Relaxed structures from a DFT study of these cases:
- a regular C-C bond with added 2 H near the interface of SiO2 on the polar faces of 4H-SiC (model 4)
- a regular C-C bond near the interface of SiO2 on the polar faces of 4H-SiC (model 4)

They can include metastable forms and reference structures, such as a clean host or a free molecule. Learned potentials proposed many of the starting structures, and made any amorphous part.

A periodic cell (C92H10O62Si118), relaxed in r2SCAN:
282
Lattice="11.0972 0 0 -0.4268 11.089 0 -0.2095 -0.4619 25.8273" pbc="T T T"
C 8.888 4.122 0.642
C 10.219 9.214 0.553
C 1.649 0.394 0.708
C 9.741 1.124 0.716
C 6.715 1.918 0.685
C 0.764 3.329 0.709
C 7.178 9.964 0.679
C 4.183 10.667 0.738
C 3.771 2.576 0.827
C 5.924 4.716 0.808
C 2.949 5.534 0.777
C -0.04 6.279 0.758
C 8.049 7.032 0.786
C 5.073 7.737 0.822
C 2.185 8.562 0.762
Si 6.318 0.152 1.256
Si 0.354 1.608 1.345
Si 8.454 2.372 1.298
Si 10.597 4.57 1.342
Si 1.683 6.788 1.305
Si 9.772 7.52 1.308
Si 0.809 9.748 1.312
Si 8.922 10.459 1.255
Si 3.352 0.843 1.376
Si 2.482 3.818 1.357
Si 7.63 5.305 1.372
Si 4.647 6.007 1.363
Si 6.772 8.239 1.379
Si 5.447 3.058 1.516
Si 3.844 8.972 1.513
C 6.351 0.13 3.193
C 0.367 1.6 3.232
C 8.472 2.351 3.209
C 10.605 4.559 3.234
C 1.665 6.792 3.219
C 9.767 7.525 3.215
C 0.799 9.727 3.214
C 8.914 10.462 3.178
C 3.357 0.849 3.264
C 5.478 3.062 3.348
C 2.492 3.815 3.255
C 7.626 5.296 3.26
C 4.657 6.02 3.263
C 6.777 8.258 3.262
C 3.811 8.989 3.346
Si 9.752 1.106 3.839
Si -0.05 6.292 3.848
Si 10.186 9.24 3.848
Si 7.203 9.987 3.845
Si 1.645 0.365 3.868
Si 6.781 1.835 3.886
Si 3.761 2.576 3.913
Si 0.785 3.326 3.872
Si 8.905 4.064 3.873
Si 5.926 4.801 3.912
Si 2.934 5.544 3.868
Si 8.064 7.026 3.871
Si 5.086 7.745 3.915
Si 2.078 8.5 3.885
Si 4.231 10.729 3.896
C 9.753 1.105 5.736
C -0.056 6.285 5.741
C 10.184 9.245 5.739
C 7.199 9.986 5.742
C 1.648 0.368 5.756
C 6.779 1.839 5.772
C 3.776 2.58 5.785
C 0.787 3.322 5.756
C 8.906 4.059 5.758
C 5.925 4.803 5.785
C 2.93 5.544 5.755
C 8.057 7.022 5.757
C 5.073 7.758 5.787
C 2.073 8.503 5.766
C 4.223 10.727 5.777
Si 8.056 0.611 6.398
Si 5.068 1.355 6.42
Si 2.068 2.097 6.403
Si 10.181 2.826 6.396
Si 7.205 3.566 6.409
Si 4.21 4.309 6.399
Si 1.22 5.048 6.381
Si 9.334 5.786 6.385
Si 6.349 6.529 6.407
Si 3.357 7.266 6.399
Si 0.364 8.011 6.386
Si 8.476 8.754 6.379
Si 5.498 9.491 6.409
Si 2.508 10.231 6.397
Si 10.608 10.97 6.38
C -0.06 -0.113 8.271
C 8.053 0.61 8.289
C 5.068 1.351 8.313
C 2.074 2.106 8.291
C 10.179 2.824 8.299
C 7.204 3.567 8.302
C 4.213 4.304 8.28
C 1.219 5.046 8.268
C 9.327 5.785 8.277
C 6.336 6.533 8.287
C 3.355 7.261 8.289
C 0.362 8.011 8.28
C 8.471 8.755 8.271
C 5.492 9.493 8.311
C 2.507 10.231 8.288
Si 1.651 0.383 8.9
Si 9.749 1.097 8.932
Si 6.781 1.84 8.936
Si 3.788 2.587 8.931
Si 0.787 3.332 8.924
Si 8.91 4.063 8.932
Si 5.916 4.803 8.909
Si 2.929 5.522 8.899
Si -0.059 6.274 8.89
Si 8.041 7.025 8.887
Si 5.057 7.766 8.925
Si 2.078 8.5 8.901
Si 10.176 9.257 8.889
Si 7.203 9.985 8.934
Si 4.206 10.719 8.952
C 1.655 0.394 10.767
C 9.742 1.091 10.834
C 6.79 1.834 10.812
C 3.805 2.587 10.813
C 0.779 3.337 10.819
C 8.911 4.072 10.838
C 5.913 4.81 10.779
C 2.927 5.503 10.775
C -0.055 6.274 10.765
C 8.038 7.031 10.755
C 5.048 7.768 10.825
C 2.076 8.493 10.781
C 10.178 9.262 10.764
C 7.199 9.986 10.836
C 4.198 10.716 10.866
Si 9.759 7.524 11.326
Si 0.354 1.6 11.415
Si 7.614 5.311 11.409
Si 4.621 6.022 11.394
Si 1.664 6.746 11.371
Si 6.771 8.263 11.428
Si 0.8 9.754 11.357
Si 6.345 0.135 11.48
Si 3.349 0.897 11.47
Si 8.484 2.346 11.488
Si 5.532 3.078 11.479
Si 2.508 3.767 11.456
Si 10.613 4.587 11.49
Si 3.753 8.985 11.489
Si 8.905 10.449 11.507
C 9.767 7.529 13.144
C 1.707 6.683 13.221
C 0.812 9.758 13.197
C 0.337 1.586 13.274
C 5.782 3.143 13.253
C 7.633 5.381 13.302
C 4.61 6.013 13.284
C 6.775 8.265 13.328
C 6.343 0.154 13.385
C 3.274 0.961 13.385
C 8.561 2.35 13.408
C 2.473 3.65 13.367
C 10.603 4.634 13.497
C 3.733 8.987 13.472
C 8.906 10.407 13.537
Si 5.928 4.805 13.758
Si 8.131 7.075 13.826
Si 1.597 0.349 13.873
Si 2.926 5.417 13.89
Si -0.001 6.482 13.938
Si 5.083 7.714 13.907
Si 1.896 8.419 13.941
Si 10.337 9.1 13.946
Si 9.787 1.086 13.993
Si 6.839 1.899 13.957
Si 0.739 3.295 13.966
Si 8.856 4.135 14.002
Si 4.164 10.794 13.98
C 3.23 2.415 14.068
Si 7.117 9.964 14.059
H 4.259 2.721 14.198
H 2.813 2.296 15.067
C 0.369 8.013 15.169
O 1.414 0.411 15.527
O 2.869 5.42 15.537
O 8.435 7.033 15.458
O 5.378 7.477 15.533
O 9.987 1.149 15.646
O 6.988 1.946 15.622
O 0.724 3.027 15.619
O 8.562 4.38 15.641
O 5.643 4.883 15.555
O 4.216 10.706 15.629
O 6.737 9.892 15.7
H 5.717 4.04 16.079
Si 0.388 1.517 16.171
H 0.37 8.065 16.251
Si 8.474 5.778 16.479
Si 5.608 6.293 16.576
Si 5.424 10.26 16.612
Si 2.891 5.501 17.137
Si 6.769 1.866 17.205
O 7.044 6.028 17.302
O 5.595 3.006 17.45
O 9.783 5.743 17.409
O 1.442 6.102 17.543
O 4.303 6.283 17.518
O 6.183 0.425 17.58
O 4.887 9.201 17.745
O 0.527 1.466 17.759
O 3.22 4.114 17.914
O 8.021 2.034 18.227
Si -0.028 6.209 18.25
Si 4.521 3.44 18.619
O -0.363 7.759 18.6
Si 0.256 0.883 19.23
O -0.567 10.387 19.168
Si 4.602 9.583 19.311
O 3.897 2.193 19.369
O 3.943 -0.325 19.492
O 0.055 5.227 19.555
Si 0.001 8.949 19.636
O 5.438 4.3 19.654
O 1.605 8.978 19.742
O 10.13 1.77 19.84
Si 8.514 1.97 19.791
O 5.991 9.958 19.987
O 1.636 0.986 20.075
Si 3.252 0.962 20.161
O 2.269 6.441 20.223
O 4.056 8.313 20.164
O 7.952 3.384 20.396
Si 2.551 7.994 20.612
O 7.94 0.762 20.719
Si 1.097 5.439 20.76
Si 6.471 3.894 20.858
O 8.29 9.294 20.942
O -0.49 8.497 21.114
Si 7.078 10.337 21.081
O 1.826 4.14 21.404
O 5.826 2.609 21.586
O 3.664 1.123 21.728
O 8.589 6.762 21.722
Si 9.175 8.269 21.81
O 6.557 5.157 21.855
O 0.409 6.171 22.028
O 2.168 8.2 22.189
Si 4.594 2.178 22.517
O 6.551 10.069 22.591
Si 7.501 6.116 22.746
O 3.815 3.53 22.947
Si 2.459 4.37 22.904
Si 1.401 7.024 23.026
O 2.624 5.951 23.299
O 6.638 7.382 23.367
O 9.19 8.566 23.415
Si 6.247 8.949 23.732
O 5.218 1.545 23.877
O 8.243 5.178 23.881
O 4.64 9.037 23.942
O 7.661 2.554 24.044
O 2.975 -0.337 24.136
O 0.99 1.432 24.105
O 10.13 3.267 24.088
O 1.489 3.918 24.085
O -0.008 10.059 24.07
O 0.337 7.469 24.163
Si 10.384 8.683 24.521
Si 8.659 3.736 24.579
Si 1.477 0.008 24.681
Si 0.477 2.847 24.694
Si 6.28 2.279 24.863
Si 3.469 9.632 24.875
O 7.039 9.47 25.049
O 5.748 3.839 25.214
O 2.453 8.335 25.196
H 9.538 0.673 25.443
H 2.776 5.082 25.514
H -0.253 5.799 25.491
H 7.8 6.571 25.523
H 3.626 2.126 25.56
H 4.802 7.279 25.557

A periodic cell (C92H10O62Si118, charge +2), relaxed in r2SCAN:
282
Lattice="11.0972 0 0 -0.4268 11.089 0 -0.2095 -0.4619 25.8273" pbc="T T T"
C 8.883 4.119 0.644
C 10.211 9.21 0.553
C 1.641 0.39 0.706
C 9.735 1.12 0.715
C 6.712 1.916 0.689
C 0.759 3.327 0.707
C 7.173 9.961 0.683
C 4.177 10.665 0.739
C 3.765 2.574 0.825
C 5.919 4.715 0.805
C 2.942 5.534 0.775
C -0.048 6.277 0.76
C 8.042 7.031 0.788
C 5.067 7.736 0.823
C 2.178 8.56 0.761
Si 6.312 0.151 1.245
Si 8.917 10.456 1.247
Si 0.348 1.606 1.333
Si 8.449 2.371 1.288
Si 2.474 3.816 1.343
Si 10.591 4.567 1.331
Si 1.675 6.788 1.294
Si 9.765 7.519 1.301
Si 0.8 9.745 1.302
Si 3.344 0.84 1.364
Si 7.625 5.303 1.362
Si 4.641 6.006 1.351
Si 6.766 8.237 1.375
Si 5.442 3.056 1.506
Si 3.837 8.972 1.505
C 6.345 0.129 3.194
C 0.359 1.599 3.23
C 8.467 2.351 3.209
C 10.599 4.559 3.233
C 1.657 6.792 3.217
C 9.76 7.525 3.216
C 0.791 9.726 3.213
C 8.907 10.462 3.18
C 3.35 0.848 3.262
C 5.472 3.062 3.346
C 2.486 3.815 3.251
C 7.62 5.296 3.259
C 4.651 6.02 3.261
C 6.771 8.257 3.265
C 3.804 8.988 3.345
Si 9.746 1.105 3.825
Si 2.926 5.545 3.85
Si -0.058 6.293 3.835
Si 10.179 9.24 3.837
Si 7.197 9.987 3.834
Si 1.637 0.363 3.852
Si 6.776 1.834 3.868
Si 3.754 2.575 3.894
Si 0.778 3.326 3.854
Si 8.9 4.064 3.857
Si 5.921 4.802 3.895
Si 8.058 7.026 3.86
Si 5.079 7.745 3.902
Si 2.071 8.5 3.872
Si 4.224 10.728 3.88
C 9.745 1.106 5.737
C 2.922 5.548 5.75
C -0.064 6.287 5.741
C 10.176 9.245 5.741
C 7.192 9.987 5.746
C 1.639 0.367 5.753
C 6.774 1.841 5.771
C 3.768 2.582 5.782
C 0.778 3.325 5.752
C 8.9 4.062 5.757
C 5.919 4.806 5.783
C 8.05 7.024 5.761
C 5.065 7.759 5.788
C 2.065 8.505 5.766
C 4.215 10.726 5.774
Si 8.05 0.61 6.381
Si 5.063 1.353 6.388
Si 2.055 2.096 6.372
Si 10.172 2.827 6.377
Si 7.201 3.569 6.384
Si 4.201 4.316 6.368
Si 1.212 5.052 6.363
Si 9.329 5.789 6.373
Si 6.343 6.534 6.39
Si 3.349 7.269 6.383
Si 0.356 8.012 6.375
Si 8.469 8.755 6.371
Si 5.491 9.492 6.395
Si 2.5 10.23 6.38
Si 10.598 10.969 6.366
C 11.024 -0.111 8.271
C 8.047 0.61 8.296
C 5.064 1.351 8.303
C 2.054 2.105 8.276
C 10.169 2.826 8.294
C 7.2 3.573 8.3
C 4.206 4.312 8.268
C 1.213 5.05 8.264
C 9.322 5.789 8.279
C 6.33 6.543 8.291
C 3.347 7.266 8.288
C 0.354 8.016 8.282
C 8.462 8.759 8.277
C 5.484 9.494 8.314
C 2.499 10.233 8.288
Si 3.765 2.586 8.836
Si 1.636 0.378 8.874
Si 9.744 1.101 8.922
Si 6.782 1.84 8.886
Si 0.771 3.34 8.895
Si 8.912 4.07 8.919
Si 5.913 4.819 8.854
Si 2.918 5.535 8.878
Si -0.064 6.28 8.88
Si 8.04 7.03 8.883
Si 5.044 7.771 8.92
Si 2.069 8.502 8.892
Si 10.167 9.259 8.882
Si 7.194 9.983 8.932
Si 4.199 10.714 8.932
C 1.636 0.396 10.756
C 9.726 1.097 10.839
C 6.783 1.851 10.846
C 3.775 2.584 10.766
C 0.766 3.338 10.805
C 8.914 4.076 10.838
C 5.912 4.822 10.793
C 2.925 5.51 10.771
C -0.057 6.279 10.767
C 8.029 7.034 10.759
C 5.04 7.771 10.83
C 2.07 8.498 10.786
C 10.169 9.268 10.77
C 7.186 9.996 10.848
C 4.194 10.721 10.871
Si 5.491 3.091 11.081
Si 9.756 7.528 11.327
Si 3.324 0.876 11.405
Si 0.338 1.604 11.401
Si 2.479 3.787 11.386
Si 7.635 5.318 11.416
Si 4.604 6.041 11.417
Si 1.655 6.755 11.375
Si 6.761 8.264 11.438
Si 0.79 9.753 11.351
Si 6.333 0.127 11.504
Si 8.5 2.365 11.499
Si 10.614 4.597 11.485
Si 3.743 8.986 11.496
Si 8.895 10.451 11.513
H 5.013 2.792 12.95
C 9.769 7.529 13.146
C 1.711 6.682 13.231
C 0.829 9.78 13.201
C 3.296 1.047 13.343
C 0.323 1.598 13.267
C 2.541 3.609 13.304
C 7.629 5.344 13.291
C 4.606 6.013 13.294
C 6.766 8.253 13.333
C 6.335 0.163 13.409
C 8.541 2.372 13.421
C 10.633 4.636 13.507
C 3.722 9.007 13.482
C 8.9 10.413 13.548
C 5.639 3.104 13.8
Si 8.128 7.063 13.833
Si 1.55 0.361 13.892
C 3.116 2.394 13.89
Si 2.935 5.446 13.931
Si 9.781 1.089 14.014
Si 0.717 3.276 13.998
Si 5.948 4.922 13.976
Si 0.003 6.498 13.961
Si 5.074 7.735 13.962
Si 1.898 8.425 13.962
Si 10.331 9.104 13.962
Si 4.182 10.774 14.04
Si 6.929 1.818 14.132
Si 8.867 4.149 14.052
Si 7.119 9.937 14.087
H 4.958 2.972 14.649
H 3.229 2.447 14.977
C 0.373 8.028 15.176
O 8.443 7.024 15.442
O 1.469 0.442 15.53
O 2.865 5.349 15.542
O 10.042 1.171 15.645
O 0.812 3.012 15.623
O 5.762 5.058 15.587
O 5.32 7.589 15.58
O 7.175 1.807 15.734
O 8.574 4.404 15.662
O 6.744 9.868 15.703
O 4.245 10.727 15.67
Si 0.43 1.521 16.224
H 0.375 8.078 16.258
Si 8.46 5.809 16.53
Si 5.631 6.337 16.592
Si 5.451 10.214 16.668
Si 2.928 5.487 17.165
Si 6.817 1.813 17.314
O 9.812 5.762 17.39
O 7.077 6.167 17.364
O 5.592 2.852 17.507
O 1.46 6.073 17.524
O 4.297 6.322 17.51
O 6.276 0.341 17.635
O 0.55 1.461 17.795
O 4.882 9.169 17.78
O 3.276 4.092 17.894
O 8.073 2.012 18.306
Si 0 6.213 18.255
Si 4.556 3.399 18.634
O -0.312 7.774 18.565
O 10.526 10.384 19.17
Si 0.268 0.872 19.282
Si 4.602 9.589 19.349
O 3.846 2.236 19.445
O 3.951 -0.302 19.459
O 5.489 4.281 19.637
O 0.059 5.236 19.557
Si 0.008 8.948 19.64
O 1.609 9.004 19.776
O 10.17 1.78 19.896
Si 8.553 1.969 19.876
O 5.985 9.991 20.015
O 1.642 0.953 20.119
Si 3.259 0.953 20.191
O 2.256 6.46 20.229
O 4.053 8.335 20.215
O 7.985 3.384 20.462
Si 2.545 8.007 20.645
O 7.984 0.752 20.785
Si 1.096 5.443 20.772
Si 6.482 3.881 20.876
O 8.277 9.266 20.942
O -0.505 8.458 21.093
Si 7.088 10.331 21.108
O 1.831 4.143 21.403
O 5.83 2.585 21.58
O 8.572 6.735 21.72
O 3.686 1.071 21.754
Si 9.164 8.238 21.802
O 6.531 5.139 21.883
O 0.405 6.16 22.046
O 2.154 8.197 22.22
Si 4.602 2.156 22.517
O 6.561 10.06 22.615
Si 7.486 6.104 22.753
O 3.82 3.509 22.938
Si 2.47 4.358 22.901
Si 1.399 7.007 23.045
O 2.627 5.939 23.31
O 6.633 7.371 23.382
O 9.192 8.54 23.408
Si 6.247 8.936 23.74
O 5.222 1.533 23.886
O 8.233 5.178 23.896
O 7.666 2.547 24.05
O 4.64 9.03 23.952
O 2.969 -0.337 24.141
O 0.966 1.418 24.104
O 10.132 3.28 24.089
O 1.509 3.898 24.09
O -0.011 10.04 24.069
O 0.337 7.449 24.188
Si 10.38 8.665 24.513
Si 8.658 3.737 24.573
Si 1.467 -0.002 24.672
Si 0.476 2.843 24.683
Si 6.282 2.275 24.858
Si 3.465 9.629 24.869
O 7.042 9.457 25.058
O 5.743 3.834 25.216
O 2.452 8.331 25.201
H 9.531 0.669 25.442
H 2.767 5.083 25.511
H -0.263 5.798 25.492
H 7.792 6.571 25.524
H 3.623 2.124 25.558
H 4.798 7.281 25.557

A periodic cell (C92H10O62Si118, charge +1, net moment 1 μB), relaxed in r2SCAN:
282
Lattice="11.0972 0 0 -0.4268 11.089 0 -0.2095 -0.4619 25.8273" pbc="T T T"
C 8.885 4.122 0.642
C 10.216 9.213 0.553
C 1.646 0.393 0.708
C 9.738 1.123 0.716
C 6.713 1.917 0.686
C 0.762 3.329 0.71
C 7.176 9.964 0.678
C 4.18 10.667 0.738
C 3.769 2.575 0.827
C 5.921 4.716 0.808
C 2.946 5.534 0.778
C -0.043 6.279 0.759
C 8.046 7.032 0.787
C 5.07 7.737 0.822
C 2.182 8.562 0.762
Si 6.315 0.152 1.252
Si 0.351 1.607 1.342
Si 8.451 2.372 1.295
Si 10.594 4.569 1.339
Si 1.68 6.788 1.302
Si 9.77 7.519 1.306
Si 0.806 9.748 1.31
Si 8.92 10.459 1.251
Si 3.349 0.843 1.374
Si 2.479 3.818 1.354
Si 7.627 5.305 1.369
Si 4.644 6.007 1.36
Si 6.77 8.239 1.376
Si 5.445 3.057 1.513
Si 3.841 8.972 1.511
C 6.348 0.13 3.194
C 0.364 1.6 3.233
C 8.47 2.351 3.21
C 10.603 4.559 3.235
C 1.662 6.792 3.22
C 9.764 7.525 3.216
C 0.795 9.727 3.215
C 8.911 10.462 3.178
C 3.354 0.848 3.265
C 5.476 3.062 3.348
C 2.49 3.814 3.256
C 7.624 5.295 3.261
C 4.655 6.019 3.264
C 6.774 8.258 3.263
C 3.808 8.988 3.347
Si 9.749 1.105 3.834
Si -0.053 6.292 3.844
Si 10.183 9.24 3.844
Si 7.2 9.987 3.841
Si 1.642 0.365 3.864
Si 6.778 1.835 3.881
Si 3.759 2.575 3.909
Si 0.783 3.325 3.867
Si 8.903 4.064 3.868
Si 5.923 4.801 3.908
Si 2.931 5.543 3.863
Si 8.061 7.026 3.867
Si 5.084 7.745 3.911
Si 2.075 8.5 3.881
Si 4.228 10.729 3.892
C 9.749 1.105 5.737
C -0.059 6.285 5.742
C 10.181 9.244 5.74
C 7.196 9.986 5.744
C 1.645 0.368 5.758
C 6.776 1.839 5.774
C 3.773 2.58 5.787
C 0.785 3.322 5.757
C 8.903 4.059 5.759
C 5.922 4.802 5.786
C 2.928 5.543 5.756
C 8.053 7.022 5.759
C 5.07 7.757 5.788
C 2.07 8.503 5.767
C 4.22 10.727 5.778
Si 8.053 0.61 6.393
Si 5.066 1.354 6.413
Si 2.066 2.097 6.398
Si 10.178 2.825 6.388
Si 7.203 3.566 6.402
Si 4.207 4.309 6.393
Si 1.217 5.049 6.375
Si 9.332 5.786 6.379
Si 6.345 6.528 6.403
Si 3.354 7.266 6.393
Si 0.361 8.01 6.381
Si 8.473 8.753 6.375
Si 5.495 9.49 6.403
Si 2.505 10.23 6.391
Si 10.604 10.969 6.374
C -0.065 -0.114 8.271
C 8.049 0.61 8.292
C 5.067 1.351 8.316
C 2.072 2.106 8.294
C 10.176 2.823 8.297
C 7.203 3.568 8.303
C 4.212 4.305 8.283
C 1.216 5.047 8.268
C 9.325 5.786 8.277
C 6.332 6.532 8.291
C 3.351 7.262 8.289
C 0.358 8.011 8.281
C 8.467 8.755 8.273
C 5.489 9.491 8.312
C 2.504 10.23 8.289
Si 1.646 0.381 8.89
Si 9.747 1.096 8.924
Si 6.78 1.842 8.927
Si 3.787 2.587 8.918
Si 0.782 3.333 8.913
Si 8.911 4.065 8.922
Si 5.916 4.803 8.9
Si 2.925 5.525 8.89
Si -0.062 6.275 8.885
Si 8.039 7.026 8.882
Si 5.052 7.765 8.92
Si 2.074 8.5 8.897
Si 10.172 9.256 8.885
Si 7.199 9.984 8.929
Si 4.203 10.716 8.943
C 1.647 0.392 10.763
C 9.738 1.089 10.832
C 6.79 1.842 10.823
C 3.804 2.586 10.82
C 0.774 3.336 10.814
C 8.914 4.073 10.836
C 5.916 4.805 10.788
C 2.925 5.505 10.774
C -0.058 6.275 10.767
C 8.033 7.032 10.757
C 5.043 7.765 10.828
C 2.071 8.493 10.784
C 10.172 9.262 10.768
C 7.193 9.988 10.839
C 4.195 10.714 10.867
Si 9.756 7.523 11.327
Si 3.336 0.884 11.447
Si 0.348 1.6 11.407
Si 5.523 3.077 11.43
Si 2.495 3.774 11.432
Si 7.62 5.315 11.398
Si 4.616 6.023 11.396
Si 1.658 6.748 11.371
Si 6.765 8.263 11.428
Si 0.792 9.752 11.356
Si 6.34 0.132 11.479
Si 8.494 2.347 11.474
Si 10.613 4.588 11.487
Si 3.746 8.982 11.487
Si 8.899 10.448 11.506
C 9.754 7.521 13.148
C 1.699 6.679 13.225
C 0.805 9.761 13.201
C 0.322 1.591 13.268
C 5.686 3.119 13.32
C 2.486 3.639 13.346
C 7.618 5.35 13.298
C 4.599 6.009 13.293
C 6.765 8.259 13.33
C 6.329 0.154 13.389
C 3.269 0.98 13.37
C 8.536 2.363 13.4
C 10.605 4.63 13.505
C 3.721 8.989 13.477
C 8.895 10.41 13.544
H 4.678 2.83 13.711
Si 5.922 4.844 13.807
Si 8.117 7.065 13.827
Si 1.578 0.356 13.878
Si 2.912 5.422 13.901
Si -0.009 6.482 13.947
Si 5.072 7.72 13.916
Si 1.884 8.419 13.949
Si 9.777 1.09 13.995
Si 6.861 1.86 13.989
C 3.159 2.397 13.963
Si 0.74 3.285 13.974
Si 8.861 4.133 14.016
Si 10.326 9.098 13.952
Si 4.153 10.787 13.991
Si 7.109 9.956 14.068
H 3.279 2.443 15.044
C 0.359 8.012 15.173
O 1.422 0.42 15.526
O 2.864 5.397 15.54
O 8.415 7.016 15.454
O 5.371 7.475 15.536
O 9.996 1.181 15.639
O 6.992 1.933 15.633
O 0.769 3.025 15.619
O 8.546 4.374 15.646
O 5.634 4.88 15.573
O 4.204 10.719 15.634
O 6.718 9.893 15.702
H 5.711 4.044 16.126
Si 0.403 1.526 16.182
H 0.361 8.064 16.255
Si 8.463 5.774 16.492
Si 5.594 6.307 16.598
Si 5.409 10.262 16.626
Si 2.875 5.494 17.148
Si 6.767 1.867 17.224
O 7.031 6.03 17.31
O 5.592 3.017 17.428
O 9.774 5.738 17.409
O 1.423 6.09 17.533
O 4.281 6.291 17.521
O 6.168 0.431 17.585
O 4.878 9.197 17.746
O 0.528 1.468 17.764
O 3.222 4.107 17.913
O 8.019 2.037 18.232
Si -0.039 6.205 18.261
Si 4.521 3.435 18.624
O -0.37 7.757 18.595
Si 0.257 0.879 19.237
O -0.563 10.384 19.162
Si 4.599 9.571 19.322
O 3.909 2.173 19.351
O 3.942 -0.336 19.499
O 5.446 4.293 19.645
O 0.045 5.219 19.558
Si 0 8.945 19.636
O 1.604 8.967 19.734
O 10.13 1.766 19.841
Si 8.516 1.968 19.804
O 5.995 9.945 19.979
O 1.64 0.985 20.073
Si 3.256 0.956 20.163
O 2.257 6.432 20.215
O 4.053 8.296 20.163
O 7.956 3.385 20.399
Si 2.545 7.984 20.611
O 7.932 0.758 20.716
Si 1.089 5.431 20.766
Si 6.473 3.893 20.863
O 8.295 9.297 20.941
O -0.491 8.491 21.111
Si 7.077 10.331 21.081
O 1.822 4.134 21.406
O 5.826 2.606 21.58
O 3.666 1.126 21.726
O 8.583 6.762 21.718
Si 9.173 8.267 21.81
O 6.553 5.158 21.854
O 0.403 6.167 22.03
O 2.162 8.194 22.184
Si 4.596 2.179 22.518
O 6.545 10.064 22.588
Si 7.498 6.117 22.746
O 3.821 3.534 22.941
Si 2.461 4.367 22.905
Si 1.397 7.02 23.028
O 2.62 5.949 23.297
O 6.635 7.381 23.368
O 9.189 8.563 23.414
Si 6.243 8.947 23.732
O 5.218 1.544 23.876
O 8.239 5.179 23.88
O 4.636 9.036 23.942
O 7.661 2.554 24.044
O 2.973 -0.335 24.136
O 0.982 1.429 24.105
O 10.131 3.274 24.088
O 1.497 3.912 24.09
O -0.01 10.055 24.069
O 0.335 7.466 24.165
Si 10.382 8.68 24.519
Si 8.658 3.738 24.576
Si 1.474 0.006 24.679
Si 0.476 2.847 24.692
Si 6.28 2.279 24.862
Si 3.466 9.632 24.874
O 7.036 9.47 25.048
O 5.745 3.838 25.215
O 2.45 8.336 25.197
H 9.536 0.673 25.443
H 2.773 5.082 25.515
H -0.256 5.799 25.492
H 7.798 6.57 25.523
H 3.624 2.125 25.561
H 4.798 7.28 25.557
